Relaxed structures: Imma NiFe2O4(100) [spinel (110)] on P42/mnm SnO2(100)

1 cell of NiFe2O4(100) on 3 of SnO2(100), with [010] along [01-1]; the film is strained by −0.5% and −5.0% in the plane and +2.7% along its normal. The learned potential PET-MAD placed the film on the substrate, for up to three pairs of terminations. DFT then relaxed up to 6 Å on each side of the interface, with the rest of the substrate held and the rest of the film rigid, and the same atoms of each slab alone.

The interface (32 Fe, 16 Ni, 112 O and 24 Sn atoms), relaxed in r2SCAN+rVV10:
184
Lattice="3.2048 4.7519 0 -6.4097 4.7519 0 0 0 57.6" pbc="T T F"
O -0.001 1.725 7.071
O -3.206 6.477 7.071
O -0.001 6.477 7.071
Sn -1.603 2.321 8.105
Sn -4.808 7.073 8.105
Sn -1.603 7.073 8.105
O -3.205 3.425 8.965
O 0 3.425 8.965
O -3.205 8.177 8.965
O -4.809 5.725 9.623
O -1.604 5.725 9.623
O 1.601 5.725 9.623
Sn -0.001 0.005 10.507
Sn -3.206 4.757 10.507
Sn -0.001 4.757 10.507
O -4.809 3.822 11.415
O -1.604 3.822 11.415
O 1.601 3.822 11.415
O 0 1.451 11.966
O -3.205 6.203 11.966
O 0 6.203 11.966
Sn -1.602 2.376 12.879
Sn 1.602 2.376 12.879
Sn -1.602 7.128 12.879
O -3.205 3.299 13.803
O 0 3.3 13.803
O -3.205 8.052 13.803
O -4.807 5.676 14.332
O -1.602 5.676 14.332
O 1.602 5.676 14.332
Sn 0 0 15.255
Sn -3.205 4.752 15.255
Sn 0 4.752 15.255
O -4.807 3.828 16.179
O -1.602 3.828 16.179
O 1.602 3.828 16.179
O 0 1.452 16.708
O -3.205 6.204 16.708
O 0 6.204 16.708
Sn -1.602 2.376 17.631
Sn 1.602 2.376 17.631
Sn -1.602 7.128 17.631
O -3.205 3.299 18.555
O 0 3.3 18.555
O -3.205 8.052 18.555
O -4.807 5.676 19.084
O -1.602 5.676 19.084
O 1.602 5.676 19.084
Sn 0 0 20.007
Sn -3.205 4.752 20.007
Sn 0 4.752 20.007
O -4.815 3.831 20.915
O -1.601 3.828 20.934
O 1.617 3.854 20.949
O 0.028 1.476 21.441
O 0.015 6.191 21.445
O -3.228 6.217 21.463
Sn -1.609 7.128 22.333
Sn -1.573 2.331 22.375
Sn 1.609 2.429 22.408
O -3.205 3.281 23.197
O 0.006 3.332 23.306
O -3.166 8.043 23.402
O -4.846 5.72 23.819
O -1.581 5.706 23.764
O 1.666 5.702 23.908
Sn -3.192 4.774 24.502
Sn 0.052 4.743 24.793
Sn -6.351 4.71 24.948
O -1.693 3.886 25.517
O -4.524 4.151 25.828
O 1.608 3.889 25.908
O -0.228 6.222 26.137
O -0.09 1.396 26.401
Fe -1.73 2.34 26.593
Ni 0.953 2.545 27.751
Fe -4.025 4.35 27.831
O -3.844 6.158 27.838
O -0.76 3.627 27.886
Fe -0.746 5.499 27.899
Ni 2.482 4.93 27.998
O -2.461 8.469 28.074
O 0.978 6.125 28.238
O 0.127 1.433 29.307
O 1.678 3.679 29.291
Fe -3.16 7.227 29.292
O -3.077 3.74 29.365
O -1.536 6.138 29.437
Fe -1.448 2.633 29.493
Ni -0.701 7.331 30.846
O -0.727 3.728 30.931
Fe 1.015 4.339 30.912
Ni -2.314 4.949 30.875
Fe -5.568 5.53 30.913
O -3.853 6.196 30.899
O 0.973 6.2 30.936
O -2.369 8.43 30.903
O -3.026 3.69 32.317
O -1.559 6.205 32.317
Fe -1.492 2.571 32.404
Fe -3.094 7.322 32.404
O 0.043 1.452 32.488
O 1.781 3.69 32.488
Ni 0.912 2.572 33.909
O -0.729 3.74 33.909
Fe -3.79 4.255 33.908
Ni 2.514 4.948 33.909
Fe -0.797 5.639 33.909
O -3.856 6.155 33.908
O 0.936 6.257 33.909
O -2.317 8.389 33.909
O 0.043 1.453 35.329
O 1.781 3.69 35.329
Fe -1.492 2.57 35.416
Fe -3.094 7.323 35.416
O -3.026 3.689 35.5
O -1.559 6.205 35.5
O -0.715 3.637 36.921
Fe 1.018 4.255 36.92
Ni -2.293 4.948 36.921
Fe -5.604 5.639 36.921
O 0.951 6.155 36.92
O -3.871 6.257 36.921
Ni -0.691 7.324 36.921
O -2.331 8.492 36.921
O -3.026 3.69 38.341
O -1.559 6.205 38.341
Fe -1.492 2.571 38.428
Fe -3.094 7.322 38.428
O 0.043 1.452 38.512
O 1.781 3.69 38.512
Ni 0.912 2.572 39.933
O -0.729 3.74 39.933
Fe -3.79 4.255 39.932
Ni 2.514 4.948 39.933
Fe -0.797 5.639 39.933
O -3.856 6.155 39.933
O 0.936 6.257 39.933
O -2.317 8.389 39.933
O 0.043 1.453 41.353
Fe -1.492 2.57 41.44
O 1.781 3.69 41.353
Fe -3.094 7.323 41.44
O -3.026 3.689 41.524
O -1.559 6.205 41.524
O -0.715 3.637 42.945
Fe 1.018 4.255 42.944
Ni -2.293 4.948 42.945
Fe -5.604 5.639 42.945
O 0.951 6.155 42.945
O -3.871 6.257 42.945
Ni -0.691 7.324 42.945
O -2.331 8.492 42.945
O -3.026 3.69 44.365
O -1.559 6.205 44.366
O 0.043 1.452 44.536
Fe -1.492 2.571 44.452
O 1.781 3.69 44.536
Fe -3.094 7.322 44.452
O -0.783 3.711 45.947
Ni 2.475 4.95 45.929
Fe -0.757 5.572 45.936
O -3.839 6.16 45.941
O -2.318 8.433 45.943
Ni 0.895 2.605 45.95
Fe -3.755 4.269 45.966
O 0.949 6.263 45.951
O 0.035 1.437 47.294
O 1.826 3.677 47.402
Fe -3.072 7.297 47.377
O -1.561 6.187 47.497
Fe -1.495 2.569 47.597
O -3.067 3.733 47.625
Fe -5.467 5.432 48.586
O -0.726 3.688 48.923
O -3.88 6.149 48.929
O 0.987 6.125 48.897
O -2.269 8.441 48.922
Fe 0.987 4.295 49.025
Ni -2.161 4.985 48.985
Ni -0.64 7.164 49.005
Fe -3.22 7.395 50.313
O -1.776 6.352 50.433
O 1.824 3.711 50.567

The strained slab of Imma NiFe2O4(100) [spinel (110)] alone (32 Fe, 16 Ni and 64 O atoms), relaxed in r2SCAN+rVV10:
112
Lattice="3.2048 4.7519 0 -6.4097 4.7519 0 0 0 38.4" pbc="T T F"
O -2.878 3.708 7.088
O -0.035 1.516 7.249
Fe -1.523 2.59 7.301
Fe -3.825 4.342 8.523
O 0.919 6.157 8.643
Ni 0.971 2.46 8.686
O -0.645 3.673 8.669
Ni 2.601 4.989 8.681
O -3.803 6.162 8.702
O -2.327 8.49 8.682
Fe -0.754 5.477 8.838
O 1.753 3.747 10.023
Fe -3.077 7.349 10.002
O 0.071 1.425 10.126
Fe -1.513 2.578 10.233
O -3.035 3.747 10.188
O -1.52 6.189 10.293
O -0.717 3.704 11.659
Fe 1.033 4.312 11.666
Ni -2.302 4.966 11.671
Fe -5.526 5.555 11.7
O -3.83 6.247 11.671
O 0.966 6.179 11.668
Ni -0.68 7.357 11.659
O -2.339 8.46 11.674
O -3.011 3.704 13.09
O -1.543 6.218 13.091
Fe -1.476 2.585 13.177
Fe -3.078 7.336 13.177
O 0.059 1.466 13.262
O 1.797 3.703 13.261
Ni 0.927 2.586 14.683
O -0.713 3.754 14.682
Fe -3.774 4.269 14.681
Ni 2.53 4.962 14.682
Fe -0.781 5.652 14.682
O -3.841 6.168 14.682
O 0.952 6.271 14.682
O -2.301 8.403 14.682
O 0.059 1.467 16.103
O 1.797 3.704 16.102
Fe -1.476 2.584 16.189
Fe -3.078 7.337 16.189
O -3.01 3.703 16.273
O -1.543 6.218 16.274
O -0.699 3.651 17.695
Fe 1.034 4.269 17.694
Ni -2.277 4.962 17.694
Fe -5.588 5.652 17.695
O 0.967 6.168 17.694
O -3.855 6.271 17.694
Ni -0.675 7.338 17.695
O -2.316 8.506 17.694
O -3.011 3.704 19.114
O -1.543 6.218 19.115
Fe -1.476 2.585 19.201
Fe -3.078 7.336 19.201
O 0.059 1.466 19.286
O 1.797 3.703 19.286
Ni 0.927 2.586 20.707
O -0.713 3.754 20.706
Fe -3.774 4.269 20.706
Ni 2.53 4.962 20.706
Fe -0.781 5.652 20.707
O -3.841 6.168 20.706
O 0.952 6.271 20.706
O -2.301 8.403 20.707
O 0.059 1.467 22.127
O 1.797 3.704 22.127
Fe -1.476 2.584 22.213
Fe -3.078 7.337 22.213
O -3.01 3.703 22.298
O -1.543 6.218 22.298
O -0.699 3.651 23.719
Fe 1.034 4.269 23.718
Ni -2.277 4.962 23.718
Fe -5.588 5.652 23.719
O 0.967 6.168 23.718
O -3.855 6.271 23.718
Ni -0.675 7.338 23.719
O -2.316 8.506 23.719
O -3.011 3.704 25.139
O -1.543 6.218 25.139
Fe -1.476 2.585 25.225
Fe -3.078 7.336 25.226
O 0.059 1.466 25.31
O 1.797 3.703 25.31
Ni 0.911 2.619 26.724
O -0.767 3.725 26.721
Fe -3.739 4.282 26.739
Ni 2.491 4.963 26.703
Fe -0.742 5.586 26.709
O -3.823 6.174 26.714
O 0.965 6.277 26.724
O -2.303 8.447 26.716
O 0.051 1.451 28.068
O 1.841 3.691 28.175
Fe -3.057 7.31 28.151
O -1.545 6.201 28.27
Fe -1.48 2.583 28.371
O -3.051 3.746 28.398
Fe -5.451 5.446 29.36
O -0.71 3.701 29.697
O 1.003 6.139 29.67
O -3.865 6.162 29.702
O -2.253 8.454 29.696
Fe 1.003 4.308 29.798
Ni -2.145 4.998 29.759
Ni -0.624 7.178 29.778
Fe -3.204 7.409 31.086
O -1.761 6.365 31.206
O 1.84 3.725 31.341
